Relaxed crystal structures

K2PdF4 (C2/m), relaxed in rev-vdW-DF2:
{"group": "C2/m", "cell": {"a": 9.536, "b": 5.936, "c": 4.302, "beta": 91.49}, "sites": [["K", "4i", 0.3476, 0, 0.2784], ["Pd", "2a", 0, 0, 0], ["F", "8j", 0.1084, 0.2397, 0.2207]]}

Rb2AlF5 (P4/mmm), relaxed in rev-vdW-DF2:
{"group": "P4/mmm", "cell": {"a": 6.198, "c": 3.785}, "sites": [["Rb", "2e", 0, 0.5, 0.5], ["Al", "1a", 0, 0, 0], ["F", "1b", 0, 0, 0.5], ["F", "4j", 0.2062, 0.2062, 0]]}

SnB2O3F2 (P31m), relaxed in rev-vdW-DF2:
{"group": "P31m", "cell": {"a": 4.528, "c": 4.738}, "sites": [["Sn", "1a", 0, 0, 0], ["B", "2b", "1/3", "2/3", 0.4111], ["O", "3c", 0.3938, 0, 0.3079], ["F", "2b", "1/3", "2/3", 0.7149]]}

BaZnF4 (Cmc21), relaxed in rev-vdW-DF2:
{"group": "Cmc2_1", "cell": {"a": 4.236, "b": 14.551, "c": 5.84}, "sites": [["Ba", "4a", 0, 0.1469, 0], ["Zn", "4a", 0, 0.4119, 0.038], ["F", "4a", 0, 0.0775, 0.5511], ["F", "4a", 0, 0.3002, 0.2414], ["F", "4a", 0, 0.3307, 0.7658], ["F", "4a", 0, 0.4701, 0.3682]]}

BaAgSeF (P4/nmm), relaxed in rev-vdW-DF2:
{"group": "P4/nmm", "origin": 2, "cell": {"a": 4.353, "c": 9.34}, "sites": [["Ag", "2a", 0.75, 0.25, 0], ["Ba", "2c", 0.25, 0.25, 0.3392], ["Se", "2c", 0.25, 0.25, 0.816], ["F", "2b", 0.75, 0.25, 0.5]]}
